Relaxed structures from a DFT study of Zr on Al's site in AlN (P63mc)

They can include metastable forms and reference structures, such as a clean host or a free molecule. Learned potentials proposed many of the starting structures, and made any amorphous part.

A periodic cell (Al149N150Zr, charge +1), relaxed in HSE06:
300
Lattice="15.5237 0 0 -7.7618 13.4439 0 0 0 14.9044" pbc="T T T"
Al 9.277 1.858 0.003
Al 12.455 1.858 0.003
Al -1.543 4.496 0.001
Al 7.751 4.496 0.001
Al -0.008 7.154 0.001
Al 6.216 7.154 0.001
Al 1.513 9.794 0.003
Al 4.695 9.794 0.003
Al -6.192 12.549 0.001
Al -3.123 12.549 0.001
Al -0.076 12.547 0.003
Al 6.284 12.547 0.003
N -0.003 1.792 1.896
N 3.104 1.793 1.895
N 6.211 1.792 1.896
N 9.314 1.794 1.896
N 12.417 1.794 1.896
N -1.551 4.482 1.898
N 1.552 4.481 1.895
N 4.656 4.481 1.895
N 7.759 4.482 1.898
N 10.866 4.481 1.896
N -3.105 7.17 1.896
N 0 7.168 1.898
N 3.104 7.172 1.896
N 6.209 7.168 1.898
N 9.313 7.17 1.896
N -4.658 9.86 1.896
N -1.553 9.859 1.896
N 1.55 9.859 1.896
N 4.658 9.859 1.896
N 7.761 9.859 1.896
N -6.209 12.549 1.898
N -3.107 12.549 1.898
N -0.002 12.546 1.896
N 6.21 12.546 1.896
N 3.104 12.548 1.973
Al 1.554 0.898 2.484
Al 4.655 0.898 2.484
Al 7.757 0.899 2.491
Al 10.866 0.933 2.526
Al 13.975 0.899 2.491
Al 0.001 3.586 2.484
Al 3.104 3.585 2.483
Al 6.207 3.586 2.484
Al 9.311 3.595 2.49
Al 12.421 3.595 2.49
Al -1.554 6.275 2.486
Al 1.552 6.272 2.484
Al 4.656 6.272 2.484
Al 7.762 6.275 2.486
Al 10.866 6.277 2.483
Al -3.108 8.961 2.483
Al -0.008 8.956 2.49
Al 3.104 8.958 2.491
Al 6.216 8.956 2.49
Al 9.316 8.961 2.483
Al -1.563 11.649 2.49
Al 1.52 11.633 2.526
Al 4.688 11.633 2.526
Al 7.771 11.648 2.49
Al -4.658 11.65 2.486
N 1.551 0.897 4.38
N 4.657 0.897 4.38
N 7.764 0.895 4.387
N 10.866 0.902 4.404
N 13.968 0.895 4.387
N -0.001 3.585 4.38
N 3.104 3.585 4.38
N 6.209 3.585 4.38
N 9.313 3.584 4.385
N 12.418 3.584 4.385
N -1.553 6.274 4.382
N 1.552 6.274 4.38
N 4.656 6.274 4.38
N 7.761 6.274 4.382
N 10.866 6.274 4.38
N -3.105 8.963 4.38
N 0 8.963 4.385
N 3.104 8.966 4.387
N 6.208 8.963 4.385
N 9.313 8.963 4.38
N 1.547 11.649 4.404
N 4.661 11.649 4.404
N -4.658 11.651 4.382
N -1.552 11.652 4.385
N 7.76 11.652 4.385
Al 0.002 1.794 4.969
Al 3.104 1.794 4.967
Al 6.206 1.794 4.969
Al 9.309 1.798 4.985
Al 12.423 1.798 4.985
Al -1.551 4.483 4.969
Al 1.553 4.481 4.967
Al 4.656 4.481 4.967
Al 7.759 4.483 4.969
Al 10.866 4.484 4.97
Al -3.106 7.171 4.967
Al -0.001 7.168 4.969
Al 3.104 7.167 4.969
Al 6.209 7.168 4.969
Al 9.314 7.171 4.967
Al -4.658 9.858 4.967
Al -1.555 9.858 4.97
Al 1.55 9.853 4.985
Al 4.658 9.853 4.985
Al 7.763 9.858 4.97
Al -6.208 12.549 4.969
Al -3.108 12.549 4.969
Al -0.007 12.549 4.985
Al 3.104 12.548 4.983
Al 6.215 12.549 4.985
N 0 1.793 6.864
N 3.104 1.793 6.864
N 6.208 1.793 6.864
N 9.314 1.792 6.88
N 12.417 1.792 6.879
N -1.552 4.481 6.864
N 1.552 4.481 6.864
N 4.656 4.481 6.864
N 7.76 4.481 6.864
N 10.866 4.483 6.865
N -3.106 7.17 6.863
N 0 7.17 6.864
N 3.104 7.169 6.864
N 6.208 7.17 6.864
N 9.314 7.17 6.863
N -4.658 9.859 6.863
N -1.554 9.859 6.865
N 1.552 9.86 6.88
N 4.657 9.86 6.88
N 7.762 9.859 6.865
N -6.21 12.549 6.864
N -3.106 12.549 6.864
N 0 12.547 6.88
N 3.104 12.548 6.881
N 6.208 12.547 6.879
Al 3.104 3.585 7.45
Al -1.554 6.274 7.449
Al 7.762 6.274 7.449
Al -4.658 11.651 7.449
Al 1.553 0.897 7.45
Al 4.655 0.897 7.45
Al 7.756 0.9 7.454
Al 10.866 0.896 7.466
Al 13.976 0.9 7.454
Al 0.001 3.586 7.45
Al 6.207 3.586 7.45
Al 9.313 3.591 7.452
Al 12.419 3.591 7.452
Al 1.552 6.272 7.45
Al 4.657 6.272 7.45
Al 10.866 6.276 7.45
Al -3.107 8.962 7.45
Al -0.005 8.959 7.452
Al 3.104 8.957 7.454
Al 6.214 8.959 7.452
Al 9.315 8.962 7.45
Al -1.558 11.649 7.452
Al 7.767 11.649 7.452
Al 1.552 11.652 7.466
Al 4.656 11.652 7.466
N 1.553 0.897 9.348
N 4.655 0.897 9.348
N 7.756 0.9 9.349
N 13.976 0.9 9.349
N 0 3.586 9.348
N 3.104 3.585 9.348
N 6.208 3.586 9.348
N 9.313 3.591 9.347
N 12.419 3.591 9.347
N -1.554 6.275 9.345
N 1.552 6.273 9.348
N 4.656 6.273 9.348
N 7.762 6.275 9.345
N 10.866 6.276 9.347
N -3.107 8.962 9.347
N -0.005 8.96 9.347
N 3.104 8.957 9.349
N 6.214 8.96 9.347
N 9.315 8.962 9.347
N -1.558 11.649 9.347
N 7.766 11.649 9.347
N -4.658 11.65 9.345
N 10.866 0.893 9.377
N 1.555 11.653 9.377
N 4.653 11.653 9.377
Al 0.005 1.796 9.934
Al 3.104 1.794 9.933
Al 6.203 1.796 9.934
Al 9.302 1.803 9.924
Al 12.43 1.803 9.924
Al -1.55 4.485 9.93
Al 1.553 4.481 9.933
Al 4.655 4.481 9.933
Al 7.758 4.485 9.93
Al 10.866 4.486 9.932
Al -3.106 7.17 9.932
Al -0.002 7.166 9.93
Al 3.104 7.163 9.934
Al 6.21 7.166 9.93
Al 9.314 7.17 9.932
Al 1.549 9.844 9.924
Al 4.659 9.844 9.924
Al -4.658 9.859 9.932
Al -1.557 9.857 9.932
Al 7.765 9.857 9.932
Al -6.206 12.549 9.93
Al -3.11 12.549 9.93
Al -0.015 12.553 9.924
Al 6.224 12.553 9.924
Al 3.104 12.548 9.96
N 0.003 1.795 11.834
N 3.104 1.794 11.832
N 6.205 1.795 11.834
N 9.297 1.807 11.82
N 12.435 1.807 11.82
N -1.548 4.485 11.828
N 1.553 4.481 11.832
N 4.655 4.481 11.832
N 7.756 4.485 11.828
N 10.866 4.484 11.831
N -3.105 7.17 11.83
N -0.001 7.164 11.828
N 3.104 7.166 11.834
N 6.209 7.164 11.828
N 9.313 7.17 11.83
N 1.547 9.838 11.82
N 4.661 9.838 11.82
N -4.658 9.859 11.83
N -1.555 9.858 11.831
N 7.763 9.858 11.831
N -6.204 12.551 11.828
N -3.111 12.551 11.828
N -0.021 12.555 11.82
N 6.23 12.555 11.82
N 3.104 12.548 11.922
Al 1.556 0.897 12.416
Al 4.652 0.897 12.416
Al 7.753 0.901 12.41
Al 13.979 0.901 12.41
Al 10.866 0.96 12.359
Al 0.002 3.588 12.416
Al 3.104 3.585 12.416
Al 6.206 3.588 12.416
Al 9.307 3.603 12.412
Al 12.425 3.603 12.412
Al -1.554 6.275 12.415
Al 1.55 6.27 12.416
Al 4.658 6.27 12.416
Al 7.762 6.275 12.415
Al 10.866 6.278 12.416
Al -0.012 8.948 12.412
Al 6.22 8.948 12.412
Al -3.109 8.961 12.416
Al 3.104 8.953 12.41
Al 9.317 8.961 12.416
Al -1.572 11.649 12.412
Al 1.497 11.62 12.359
Al 4.711 11.62 12.359
Al 7.78 11.649 12.412
Al -4.658 11.651 12.415
N 1.553 0.896 14.316
N 4.655 0.896 14.316
N 7.767 0.893 14.317
N 13.965 0.893 14.317
N 10.866 1.057 14.266
N 0 3.586 14.316
N 3.104 3.585 14.315
N 6.209 3.586 14.316
N 9.302 3.62 14.311
N 12.43 3.62 14.312
N -1.556 6.276 14.313
N 1.551 6.273 14.316
N 4.657 6.273 14.316
N 7.764 6.276 14.313
N 10.866 6.28 14.314
N -0.025 8.936 14.311
N 6.233 8.936 14.312
N -3.111 8.96 14.314
N 3.104 8.969 14.317
N 9.319 8.96 14.314
N -4.658 11.649 14.313
N -1.589 11.645 14.312
N 1.413 11.572 14.266
N 4.795 11.572 14.266
N 7.797 11.645 14.312
Zr 3.104 12.548 14.818
Al 0.008 1.798 14.903
Al 3.104 1.796 14.902
Al 6.201 1.798 14.903
Al 1.554 4.48 14.902
Al 4.654 4.48 14.902
Al 10.866 4.497 14.902
Al -3.107 7.171 14.902
Al 3.104 7.161 14.903
Al 9.315 7.171 14.902
Al -4.658 9.858 14.902
Al -1.567 9.851 14.902
Al 7.775 9.851 14.902

A periodic cell (Al149N150Zr, net moment 1 μB), relaxed in HSE06:
300
Lattice="15.5237 0 0 -7.7618 13.4439 0 0 0 14.9044" pbc="T T T"
Al 0.008 1.794 0
Al 3.109 1.795 0
Al 6.213 1.791 0
Al 9.297 1.858 0.011
Al 12.465 1.869 0.011
Al -1.537 4.5 0.005
Al 1.558 4.478 0
Al 4.658 4.477 0
Al 7.752 4.497 0.005
Al -0.008 7.147 0.005
Al -3.106 7.171 -0.001
Al 3.108 7.163 0
Al 6.215 7.156 0.004
Al 9.313 7.172 -0.001
Al 1.508 9.78 0.012
Al 4.696 9.819 0.007
Al -4.66 9.859 -0.001
Al -3.124 12.548 0.005
Al -0.067 12.531 0.011
Al 6.265 12.535 0.007
Al -6.194 12.55 0.004
N 0 1.793 1.898
N 3.106 1.793 1.898
N 6.211 1.792 1.898
N 9.309 1.808 1.904
N 12.421 1.802 1.905
N -1.548 4.484 1.903
N 1.554 4.48 1.898
N 4.657 4.48 1.898
N 7.758 4.486 1.902
N 10.867 4.485 1.898
N -3.105 7.17 1.898
N -0.001 7.165 1.903
N 3.104 7.17 1.898
N 6.208 7.168 1.902
N 9.312 7.171 1.898
N -4.659 9.86 1.898
N -1.555 9.857 1.899
N 1.545 9.852 1.905
N 4.657 9.854 1.902
N 7.76 9.86 1.897
N -6.209 12.55 1.902
N -3.111 12.548 1.903
N -0.016 12.544 1.904
N 6.213 12.55 1.902
N 3.091 12.555 1.985
Al 1.553 0.897 2.485
Al 4.657 0.897 2.485
Al 7.764 0.895 2.488
Al 10.858 0.904 2.502
Al 13.97 0.897 2.489
Al 0.002 3.585 2.486
Al 3.106 3.585 2.485
Al 6.209 3.585 2.485
Al 9.313 3.596 2.492
Al 12.42 3.593 2.492
Al -1.554 6.275 2.489
Al 1.553 6.272 2.486
Al 4.657 6.273 2.485
Al 7.761 6.277 2.488
Al 10.865 6.277 2.483
Al -3.108 8.962 2.483
Al -0.007 8.958 2.492
Al 3.104 8.964 2.489
Al 6.21 8.962 2.488
Al 9.312 8.964 2.482
Al -1.563 11.647 2.493
Al -4.66 11.651 2.488
Al 1.541 11.654 2.504
Al 4.651 11.654 2.484
Al 7.763 11.651 2.489
N 1.553 0.897 4.382
N 4.657 0.897 4.382
N 7.763 0.895 4.388
N 10.867 0.909 4.4
N 13.97 0.897 4.388
N 0.001 3.586 4.382
N 3.105 3.585 4.382
N 6.209 3.585 4.382
N 9.313 3.59 4.389
N 12.419 3.589 4.388
N -1.554 6.275 4.385
N 1.552 6.273 4.382
N 4.656 6.273 4.382
N 7.761 6.276 4.384
N 10.865 6.276 4.381
N -3.107 8.962 4.381
N -0.004 8.96 4.388
N 3.103 8.963 4.388
N 6.209 8.962 4.386
N 9.313 8.963 4.38
N 1.541 11.645 4.4
N 4.664 11.648 4.392
N -4.659 11.651 4.384
N -1.557 11.65 4.389
N 7.762 11.652 4.386
Al 0.001 1.793 4.967
Al 3.105 1.793 4.968
Al 6.209 1.793 4.967
Al 9.314 1.797 4.977
Al 12.419 1.797 4.977
Al -1.55 4.483 4.969
Al 1.553 4.481 4.968
Al 4.657 4.481 4.968
Al 7.759 4.484 4.969
Al 10.866 4.486 4.97
Al -3.107 7.171 4.968
Al 0 7.168 4.969
Al 3.105 7.169 4.967
Al 6.208 7.17 4.968
Al 9.314 7.172 4.968
Al -4.659 9.859 4.968
Al -1.556 9.857 4.97
Al 1.549 9.856 4.977
Al 4.658 9.861 4.973
Al 7.762 9.859 4.968
Al -6.21 12.549 4.968
Al -3.108 12.549 4.969
Al -0.004 12.546 4.977
Al 3.104 12.548 4.957
Al 6.208 12.546 4.973
N 0.002 1.794 6.863
N 3.105 1.793 6.865
N 6.207 1.794 6.863
N 9.315 1.794 6.876
N 12.418 1.794 6.876
N -1.551 4.482 6.865
N 1.553 4.481 6.865
N 4.657 4.481 6.865
N 7.759 4.483 6.865
N 10.866 4.485 6.865
N -3.106 7.171 6.865
N 0 7.168 6.865
N 3.105 7.167 6.863
N 6.208 7.169 6.865
N 9.314 7.171 6.865
N -4.658 9.859 6.865
N -1.556 9.857 6.865
N 1.551 9.859 6.876
N 4.657 9.86 6.873
N 7.763 9.859 6.864
N -6.21 12.549 6.865
N -3.107 12.549 6.865
N -0.001 12.547 6.876
N 3.104 12.548 6.867
N 6.208 12.547 6.873
Al 7.758 0.899 7.449
Al 13.975 0.898 7.447
Al 9.314 3.59 7.449
Al 12.419 3.59 7.449
Al -1.553 6.274 7.45
Al 7.761 6.275 7.45
Al -0.005 8.96 7.449
Al 3.105 8.958 7.448
Al 6.211 8.962 7.448
Al -1.557 11.649 7.449
Al -4.659 11.651 7.45
Al 7.763 11.65 7.448
Al 1.553 0.897 7.45
Al 4.656 0.897 7.451
Al 10.867 0.892 7.459
Al 0.001 3.586 7.45
Al 3.105 3.585 7.452
Al 6.208 3.585 7.451
Al 1.553 6.273 7.45
Al 4.657 6.273 7.45
Al 10.866 6.276 7.452
Al -3.107 8.962 7.452
Al 9.314 8.963 7.452
Al 1.556 11.654 7.459
Al 4.652 11.654 7.458
N 1.554 0.897 9.348
N 4.657 0.897 9.349
N 7.756 0.9 9.341
N 13.978 0.9 9.34
N 0.002 3.586 9.347
N 3.105 3.585 9.349
N 6.209 3.585 9.349
N 9.314 3.593 9.343
N 12.419 3.593 9.342
N -1.554 6.275 9.346
N 1.552 6.272 9.347
N 4.657 6.272 9.348
N 7.762 6.275 9.346
N 10.866 6.276 9.349
N -3.107 8.962 9.349
N -0.007 8.959 9.343
N 3.105 8.955 9.34
N 6.213 8.961 9.343
N 9.314 8.963 9.349
N -1.559 11.648 9.343
N 7.766 11.649 9.343
N -4.658 11.65 9.346
N 10.867 0.89 9.371
N 1.558 11.654 9.372
N 4.651 11.655 9.368
Al 0.004 1.795 9.935
Al 3.105 1.793 9.935
Al 6.207 1.794 9.937
Al 9.304 1.802 9.919
Al 12.431 1.802 9.919
Al -1.55 4.484 9.931
Al 1.553 4.481 9.935
Al 4.657 4.481 9.935
Al 7.76 4.485 9.932
Al 10.867 4.485 9.934
Al -3.105 7.17 9.935
Al -0.001 7.167 9.931
Al 3.105 7.166 9.935
Al 6.21 7.169 9.932
Al 9.313 7.171 9.935
Al 1.55 9.843 9.919
Al 4.657 9.847 9.922
Al -4.659 9.859 9.935
Al -1.555 9.857 9.934
Al 7.762 9.859 9.934
Al -6.208 12.548 9.932
Al -3.109 12.548 9.932
Al -0.013 12.552 9.919
Al 6.22 12.554 9.922
Al 3.105 12.547 9.976
N 0.006 1.796 11.833
N 3.107 1.793 11.833
N 6.21 1.792 11.836
N 9.294 1.814 11.809
N 12.442 1.814 11.806
N -1.545 4.487 11.826
N 1.555 4.48 11.833
N 4.658 4.479 11.833
N 7.757 4.487 11.828
N 10.867 4.484 11.833
N -3.105 7.17 11.832
N -0.001 7.161 11.826
N 3.105 7.164 11.834
N 6.209 7.164 11.827
N 9.313 7.171 11.832
N 1.545 9.829 11.806
N 4.659 9.834 11.811
N -4.659 9.86 11.832
N -1.555 9.857 11.833
N 7.76 9.86 11.832
N -3.112 12.55 11.828
N -6.204 12.551 11.827
N -0.029 12.555 11.809
N 6.232 12.559 11.811
N 3.105 12.548 11.94
Al 1.556 0.897 12.418
Al 4.657 0.896 12.419
Al 7.766 0.894 12.416
Al 13.975 0.9 12.414
Al 10.865 0.978 12.371
Al 0.003 3.587 12.418
Al 3.106 3.584 12.418
Al 6.21 3.585 12.419
Al 9.307 3.601 12.418
Al 12.429 3.601 12.417
Al -1.552 6.274 12.418
Al 1.552 6.271 12.419
Al 4.659 6.271 12.418
Al 7.761 6.275 12.418
Al 10.866 6.278 12.42
Al -0.009 8.947 12.417
Al -3.109 8.961 12.42
Al 3.104 8.958 12.414
Al 6.214 8.951 12.418
Al 9.313 8.963 12.42
Al -1.57 11.65 12.418
Al 1.481 11.612 12.37
Al 4.722 11.614 12.392
Al -4.659 11.652 12.418
Al 7.774 11.654 12.418
N 10.895 1.153 14.247
N 1.342 11.499 14.247
N 1.559 0.898 14.318
N 4.66 0.896 14.319
N 7.779 0.886 14.32
N 13.973 0.896 14.318
N 0.005 3.587 14.319
N 3.108 3.584 14.317
N 6.211 3.583 14.319
N 9.297 3.629 14.315
N 12.444 3.638 14.314
N -1.555 6.275 14.315
N 1.554 6.269 14.319
N 4.659 6.268 14.318
N 7.762 6.276 14.316
N 10.865 6.283 14.317
N -0.033 8.914 14.314
N 6.233 8.926 14.313
N -3.113 8.959 14.317
N 3.106 8.962 14.318
N 9.317 8.961 14.317
N 4.848 11.543 14.258
N -4.658 11.65 14.316
N -1.6 11.644 14.315
N 7.806 11.65 14.313
Zr 3.033 12.586 14.675
Al 10.869 4.495 14.901
Al -1.563 9.85 14.902
Al 7.766 9.857 14.9

A periodic cell (Al149N150Zr, charge -1, net moment 2 μB), relaxed in HSE06:
300
Lattice="15.5237 0 0 -7.7618 13.4439 0 0 0 14.9044" pbc="T T T"
Al -0.001 1.793 0
Al 3.105 1.793 0.001
Al 6.208 1.793 0.001
Al 9.314 1.793 0
Al 12.418 1.792 0.002
Al 1.552 4.482 0.001
Al 4.657 4.482 0.003
Al 7.761 4.482 0.001
Al 3.104 7.169 0.001
Al 6.209 7.169 0.001
Al 4.657 9.859 0
Al 3.104 12.548 0.002
Al 6.209 12.548 0.002
N -0.002 1.792 1.895
N 3.105 1.794 1.897
N 6.208 1.794 1.897
N 9.315 1.792 1.895
N 12.418 1.792 1.899
N -1.553 4.475 1.888
N 1.553 4.482 1.897
N 4.657 4.482 1.899
N 7.76 4.482 1.897
N 10.866 4.475 1.888
N -3.105 7.176 1.899
N 0.005 7.167 1.881
N 3.105 7.169 1.897
N 6.209 7.169 1.897
N 9.308 7.167 1.881
N -4.653 9.856 1.899
N -1.558 9.856 1.899
N 1.557 9.862 1.888
N 4.657 9.86 1.895
N 7.756 9.862 1.888
N 3.105 12.548 1.899
N 6.208 12.548 1.899
N -6.216 12.551 1.888
N -3.105 12.555 1.881
N 0.005 12.551 1.888
Al 1.551 0.896 2.482
Al 4.657 0.894 2.487
Al 7.762 0.897 2.482
Al 10.866 0.897 2.486
Al 13.971 0.897 2.486
Al -0.001 3.585 2.482
Al 3.104 3.585 2.486
Al 6.209 3.585 2.486
Al 9.314 3.585 2.482
Al 12.418 3.587 2.484
Al -1.547 6.271 2.468
Al 1.55 6.275 2.487
Al 4.657 6.275 2.486
Al 7.763 6.275 2.487
Al 10.86 6.271 2.468
Al -3.105 8.963 2.523
Al 0.005 8.959 2.468
Al 3.104 8.963 2.482
Al 6.209 8.963 2.482
Al 9.308 8.959 2.468
Al -4.657 11.659 2.468
Al -1.554 11.659 2.468
Al 1.551 11.651 2.484
Al 4.657 11.651 2.486
Al 7.762 11.651 2.484
N -1.532 6.255 4.349
N 10.845 6.255 4.349
N 0.027 8.955 4.349
N 9.286 8.955 4.349
N -4.664 11.679 4.349
N -1.546 11.68 4.349
N 1.551 0.903 4.376
N 4.657 0.896 4.385
N 7.763 0.903 4.376
N 10.866 0.897 4.383
N 13.971 0.897 4.383
N 0.005 3.581 4.376
N 3.105 3.586 4.383
N 6.208 3.586 4.383
N 9.308 3.581 4.376
N 12.418 3.584 4.382
N 1.551 6.274 4.385
N 4.657 6.273 4.383
N 7.762 6.274 4.385
N -3.105 8.963 4.443
N 3.111 8.96 4.376
N 6.202 8.96 4.376
N 1.553 11.652 4.382
N 4.657 11.651 4.383
N 7.76 11.652 4.382
Al 0.001 1.794 4.969
Al 3.104 1.791 4.968
Al 6.209 1.791 4.968
Al 9.312 1.794 4.969
Al 12.418 1.793 4.971
Al -1.547 4.476 4.971
Al 1.55 4.482 4.968
Al 4.657 4.482 4.968
Al 7.763 4.482 4.968
Al 10.86 4.476 4.971
Al -3.106 7.102 4.952
Al -0.013 7.178 4.969
Al 3.103 7.171 4.968
Al 6.21 7.171 4.968
Al 9.327 7.178 4.969
Al -4.717 9.893 4.952
Al -1.494 9.893 4.952
Al 1.56 9.856 4.971
Al 4.657 9.858 4.969
Al 7.753 9.856 4.971
Al -3.105 12.533 4.969
Al 3.104 12.548 4.971
Al 6.209 12.548 4.971
Al -6.212 12.556 4.971
Al 0.001 12.556 4.971
N -3.105 6.848 6.8
N -4.937 10.02 6.8
N -1.275 10.02 6.799
N -0.002 1.792 6.866
N 3.105 1.798 6.869
N 6.208 1.798 6.869
N 9.315 1.792 6.866
N 12.418 1.786 6.867
N -1.522 4.424 6.865
N 10.835 4.424 6.865
N 1.557 4.48 6.869
N 4.657 4.482 6.867
N 7.756 4.48 6.869
N -0.003 7.171 6.873
N 3.108 7.167 6.869
N 6.205 7.167 6.869
N 9.316 7.172 6.873
N 1.616 9.861 6.865
N 4.656 9.86 6.866
N 7.696 9.861 6.865
N -3.105 12.545 6.873
N -6.244 12.603 6.865
N 0.033 12.603 6.865
N 3.11 12.551 6.867
N 6.203 12.551 6.867
Zr -3.106 8.963 7.095
Al 12.418 3.581 7.448
Al 1.555 11.654 7.447
Al 7.758 11.654 7.448
Al 1.544 0.917 7.459
Al 4.657 0.897 7.453
Al 7.769 0.917 7.459
Al 10.865 0.897 7.451
Al 13.971 0.897 7.451
Al 0.014 3.568 7.459
Al 3.108 3.587 7.454
Al 6.205 3.587 7.454
Al 9.299 3.568 7.459
Al -1.531 6.205 7.467
Al 10.845 6.205 7.467
Al 1.552 6.274 7.453
Al 4.657 6.27 7.454
Al 7.761 6.274 7.453
Al 0.069 8.978 7.466
Al 3.126 8.959 7.459
Al 6.187 8.959 7.459
Al 9.244 8.979 7.467
Al -4.706 11.705 7.467
Al -1.505 11.704 7.466
Al 4.656 11.651 7.451
N 1.551 0.904 9.359
N 4.657 0.9 9.353
N 7.762 0.903 9.358
N 10.865 0.897 9.352
N 13.972 0.897 9.352
N 0.005 3.581 9.359
N 3.106 3.586 9.353
N 6.207 3.586 9.353
N 9.308 3.581 9.359
N 12.418 3.582 9.352
N -1.543 6.259 9.362
N 1.555 6.272 9.353
N 4.656 6.272 9.353
N 7.758 6.272 9.353
N 10.856 6.259 9.362
N -3.106 8.963 9.434
N 0.017 8.962 9.362
N 3.111 8.96 9.358
N 6.202 8.96 9.359
N 9.296 8.962 9.362
N -4.666 11.668 9.362
N -1.545 11.667 9.362
N 1.554 11.653 9.352
N 4.656 11.651 9.352
N 7.759 11.653 9.352
Al -0.001 1.792 9.943
Al 3.105 1.794 9.939
Al 6.208 1.794 9.939
Al 9.314 1.792 9.943
Al 12.418 1.792 9.935
Al -1.552 4.476 9.943
Al 1.553 4.482 9.939
Al 4.657 4.482 9.939
Al 7.76 4.482 9.939
Al 10.865 4.476 9.943
Al -3.105 7.181 9.921
Al -0.003 7.172 9.938
Al 3.105 7.169 9.939
Al 6.208 7.169 9.939
Al 9.316 7.172 9.938
Al -4.648 9.854 9.921
Al -1.563 9.854 9.921
Al 1.557 9.861 9.943
Al 4.656 9.86 9.943
Al 7.756 9.861 9.943
Al -3.105 12.545 9.938
Al 3.105 12.548 9.935
Al 6.208 12.548 9.935
Al -6.215 12.551 9.943
Al 0.004 12.551 9.943
N -0.002 1.792 11.84
N 3.104 1.795 11.836
N 6.209 1.795 11.836
N 9.315 1.792 11.839
N 12.418 1.79 11.834
N -1.552 4.474 11.84
N 1.554 4.481 11.836
N 4.657 4.482 11.837
N 7.759 4.481 11.836
N 10.865 4.474 11.84
N -3.105 7.155 11.838
N 0.002 7.169 11.839
N 3.106 7.169 11.836
N 6.207 7.169 11.836
N 9.312 7.169 11.839
N -4.671 9.867 11.838
N -1.54 9.867 11.838
N 1.559 9.861 11.84
N 4.656 9.861 11.839
N 7.754 9.861 11.84
N 3.106 12.549 11.834
N 6.207 12.549 11.834
N -6.215 12.553 11.84
N -3.105 12.55 11.839
N 0.005 12.553 11.84
Al 1.552 0.898 12.422
Al 4.657 0.897 12.419
Al 7.761 0.898 12.422
Al 10.867 0.896 12.421
Al 13.97 0.896 12.421
Al 0.001 3.584 12.422
Al 3.105 3.586 12.423
Al 6.208 3.586 12.423
Al 9.312 3.584 12.422
Al 12.418 3.582 12.421
Al -1.556 6.273 12.417
Al 1.552 6.274 12.419
Al 4.657 6.274 12.423
Al 7.761 6.274 12.419
Al 10.869 6.273 12.417
Al -3.105 8.963 12.383
Al -0.001 8.966 12.417
Al 3.105 8.962 12.422
Al 6.207 8.962 12.422
Al 9.314 8.966 12.417
Al -4.66 11.65 12.417
Al -1.55 11.65 12.417
Al 1.554 11.653 12.421
Al 4.656 11.653 12.421
Al 7.759 11.653 12.421
N 1.552 0.899 14.318
N 4.657 0.901 14.315
N 7.761 0.899 14.318
N 10.867 0.896 14.319
N 13.97 0.896 14.319
N 0.002 3.584 14.318
N 3.105 3.586 14.32
N 6.208 3.586 14.32
N 9.311 3.584 14.318
N 12.418 3.581 14.316
N -1.553 6.272 14.318
N 1.555 6.272 14.315
N 4.657 6.273 14.32
N 7.758 6.272 14.315
N 10.866 6.272 14.318
N -3.105 8.963 14.299
N 0.001 8.963 14.318
N 3.106 8.961 14.318
N 6.207 8.961 14.318
N 9.312 8.963 14.318
N -4.659 11.653 14.318
N -1.551 11.653 14.318
N 1.555 11.654 14.316
N 4.657 11.652 14.319
N 7.758 11.654 14.316
Al -1.553 4.48 14.899
Al 10.866 4.48 14.899
Al -3.105 7.178 14.899
Al 0.001 7.169 14.895
Al 9.312 7.169 14.895
Al -4.651 9.855 14.899
Al -1.559 9.855 14.899
Al 1.553 9.86 14.899
Al 7.76 9.86 14.899
Al -6.212 12.548 14.899
Al 0.001 12.548 14.899
Al -3.105 12.55 14.895
